Relaxed structures: ZnSe/Hg0.3125Mg0.6875S on GaAs(001)

Each layer is strained to the substrate's lattice, and an alloy is one quasirandom cell.

A superlattice of the two layers (Hg9Mg15S24Se24Zn24), relaxed in r2SCAN:
96
Lattice="7.9917 0 0 0 7.9917 0 0 0 34.4297" pbc="T T T"
Zn 0.009 4.013 0.712
Zn 3.975 4.016 0.719
Zn 0.009 7.981 0.694
Zn 3.976 7.977 0.711
Se 5.993 0.001 2.096
Se 1.99 4.01 2.141
Se 5.99 4 2.105
Se 1.987 7.986 2.131
Zn 1.992 1.999 3.524
Zn 5.99 1.998 3.51
Zn 1.989 6.001 3.541
Zn 5.99 5.998 3.514
Se 3.996 1.998 4.927
Se 7.983 1.999 4.929
Se 3.997 5.996 4.934
Se 7.978 5.995 4.937
Zn 3.995 0.003 6.338
Zn 7.985 0.003 6.338
Zn 3.995 3.995 6.339
Zn 7.986 3.994 6.339
Se 5.991 -0.001 7.748
Se 1.994 3.994 7.746
Se 1.994 7.99 7.743
Se 5.992 3.993 7.751
Zn 1.995 1.994 9.152
Zn 5.996 1.994 9.154
Zn 1.995 5.994 9.153
Zn 5.996 5.994 9.154
Se 0 1.988 10.566
Se 3.996 1.991 10.556
Se -0.001 5.995 10.569
Se 3.996 5.993 10.558
Zn 3.999 3.99 11.957
Zn 7.99 3.989 11.964
Zn 0.001 7.988 11.987
Zn 4.001 7.989 11.967
Se 2.003 3.987 13.361
Se 5.991 3.987 13.371
Se 2.012 7.99 13.386
Se 5.986 7.989 13.395
Zn 2.022 2.002 14.787
Zn 5.975 2.001 14.799
Zn 2.021 5.98 14.773
Zn 5.978 5.979 14.787
Se 0.011 5.99 16.141
Se 0.008 2.001 16.158
Se 3.993 2.07 16.224
Se 3.991 5.89 16.204
Hg 3.961 7.963 17.817
Hg 0.042 4 17.889
Mg 3.985 3.987 17.899
Hg 0.014 7.985 17.869
S 5.934 4.07 19.338
S 2.087 3.999 19.419
S 5.98 7.94 19.398
S 2.002 0.001 19.474
Mg 1.997 2.011 20.826
Mg 2.007 5.986 20.839
Mg 5.998 5.988 20.825
Hg 5.978 2.02 20.868
S 4.015 5.997 22.235
S 7.986 5.992 22.229
S 0.081 2.007 22.329
S 3.898 2.006 22.346
Mg 4.013 4.032 23.673
Mg 7.976 4.027 23.674
Mg 4.014 7.967 23.67
Mg 7.98 7.967 23.674
S 2 4.116 25.025
S 2.008 7.897 25.041
S 5.992 3.999 25.094
S 5.991 7.985 25.104
Hg 2.033 2.017 26.462
Mg 5.985 2 26.5
Mg 2.01 5.999 26.549
Mg 5.981 5.987 26.516
S 7.94 2.006 27.941
S 3.997 5.891 27.936
S 7.99 5.993 27.879
S 4.075 2.066 28.009
Hg 3.977 7.95 29.428
Hg 0.02 4.015 29.508
Mg 3.988 4.003 29.476
Hg 7.991 7.978 29.477
S 2.085 4.004 31
S 5.915 4.093 30.951
S 5.979 7.914 31.021
S 2.001 7.987 31.058
Mg 1.997 2.014 32.399
Hg 5.972 2.025 32.445
Mg 2.003 5.982 32.429
Mg 5.988 5.98 32.471
S 0.011 5.987 33.842
S 0.074 2.01 33.898
S 3.899 2.005 33.925
S 3.983 5.993 33.86
